Relaxed structures from a DFT study of gaseous YH(NHMe)2; name: hydridobis(methylamido)yttrium

They can include metastable forms and fragments. An ion may have rearranged or come apart. Learned potentials proposed many of the starting structures.

The neutral form of YH(NHMe)2 (2 C, 9 H, 2 N and 1 Y atoms, singlet), relaxed in ωB97X-D3(BJ):
14
pbc="F F F"
Y -0.041 0.252 -0.043
H -0.338 2.244 -0.358
C -2.303 0.076 1.96
N -1.299 -0.778 1.335
H -2.208 1.113 1.574
H -3.343 -0.235 1.744
H -2.198 0.149 3.059
H -1.372 -1.729 1.671
C 2.275 0.131 -1.991
N 1.52 -0.741 -1.097
H 1.867 1.162 -1.943
H 2.217 -0.17 -3.055
H 3.346 0.214 -1.726
H 1.877 -1.687 -1.13

The cation of YH(NHMe)2 (2 C, 9 H, 2 N and 1 Y atoms, charge +1, doublet), relaxed in ωB97X-D3(BJ):
14
pbc="F F F"
Y 0.847 0.131 1.403
H 0.759 2.044 1.029
C -1.991 0.148 1.18
N -0.95 -0.864 1.382
H -1.529 1.159 1.104
H -2.556 0 0.245
H -2.704 0.199 2.019
H -1.334 -1.796 1.464
C 1.45 0.151 -1.813
N 1.699 -0.672 -0.663
H 0.985 1.107 -1.53
H 0.803 -0.391 -2.531
H 2.4 0.347 -2.348
H 2.121 -1.56 -0.941

The anion of YH(NHMe)2 (2 C, 9 H, 2 N and 1 Y atoms, charge -1, doublet), relaxed in ωB97X-D3(BJ):
14
pbc="F F F"
Y -1.496 -0.936 0.85
H -1.185 -2.135 2.512
C -0.175 2.002 0.401
N -0.669 1.015 1.342
H -0.315 1.633 -0.632
H -0.705 2.978 0.453
H 0.91 2.221 0.506
H -0.547 1.34 2.295
C 1.008 -1.171 -1.256
N -0.324 -1.59 -0.865
H 1.404 -0.453 -0.516
H 1.744 -2.003 -1.305
H 1.046 -0.655 -2.241
H -0.698 -2.246 -1.543

The neutral form of Y(NHMe)2 (2 C, 8 H, 2 N and 1 Y atoms, doublet), relaxed in ωB97X-D3(BJ):
13
pbc="F F F"
Y 0.266 -0.179 1.978
C -1.549 -1.476 -0.459
N -1.146 -1.394 0.944
H -1.353 -2.469 -0.904
H -0.979 -0.744 -1.057
H -2.62 -1.247 -0.613
H -1.684 -2.076 1.478
C 1.408 1.571 -0.581
N 1.387 1.231 0.84
H 2.394 1.394 -1.05
H 1.131 2.624 -0.776
H 0.681 0.946 -1.128
H 2.063 1.82 1.326

The cation of Y(NHMe)2 (2 C, 8 H, 2 N and 1 Y atoms, charge +1, singlet), relaxed in ωB97X-D3(BJ):
13
pbc="F F F"
Y -0.215 0.034 0.348
C 0.75 -2.584 1.053
N 0.859 -1.659 -0.075
H 0.272 -3.542 0.789
H 1.717 -2.797 1.539
H 0.106 -2.139 1.853
H 1.433 -2.033 -0.82
C -1.033 2.642 -0.547
N -0.232 1.528 -1.055
H -0.456 3.574 -0.423
H -1.922 2.859 -1.162
H -1.426 2.397 0.472
H 0.147 1.719 -1.973

The anion of Y(NHMe)2 (2 C, 8 H, 2 N and 1 Y atoms, charge -1, singlet), relaxed in ωB97X-D3(BJ):
13
pbc="F F F"
Y 0.285 -0.185 2.012
C -1.579 -1.528 -0.45
N -1.156 -1.407 0.935
H -1.4 -2.534 -0.884
H -1.015 -0.816 -1.079
H -2.654 -1.295 -0.608
H -1.682 -2.071 1.505
C 1.437 1.619 -0.587
N 1.397 1.252 0.818
H 2.429 1.461 -1.06
H 1.153 2.676 -0.778
H 0.721 1 -1.158
H 2.063 1.829 1.334

The neutral form of YH(NHMe) (1 C, 5 H, 1 N and 1 Y atoms, doublet), relaxed in ωB97X-D3(BJ):
8
pbc="F F F"
Y -1.649 0.3 1.465
H -3.101 0.412 0.095
C 0.753 -0.135 -0.633
N 0.309 0.003 0.755
H 1.227 -1.105 -0.826
H 1.458 0.652 -0.926
H -0.108 -0.06 -1.307
H 1.11 -0.068 1.376

The cation of YH(NHMe) (1 C, 5 H, 1 N and 1 Y atoms, charge +1, singlet), relaxed in ωB97X-D3(BJ):
8
pbc="F F F"
Y -0.513 -1.841 -0.917
H -1.932 -1.816 -2.208
C 0.692 0.602 0.781
N -0.243 0.047 -0.214
H 0.156 1.049 1.621
H 1.342 1.357 0.335
H 1.333 -0.192 1.182
H -0.834 0.795 -0.579

The anion of YH(NHMe) (1 C, 5 H, 1 N and 1 Y atoms, charge -1, singlet), relaxed in ωB97X-D3(BJ):
8
pbc="F F F"
Y -1.728 0.325 1.463
H -3.19 0.417 0.003
C 0.812 -0.147 -0.611
N 0.256 0.015 0.719
H 1.307 -1.12 -0.76
H 1.542 0.635 -0.875
H 0.008 -0.088 -1.355
H 0.995 -0.038 1.417
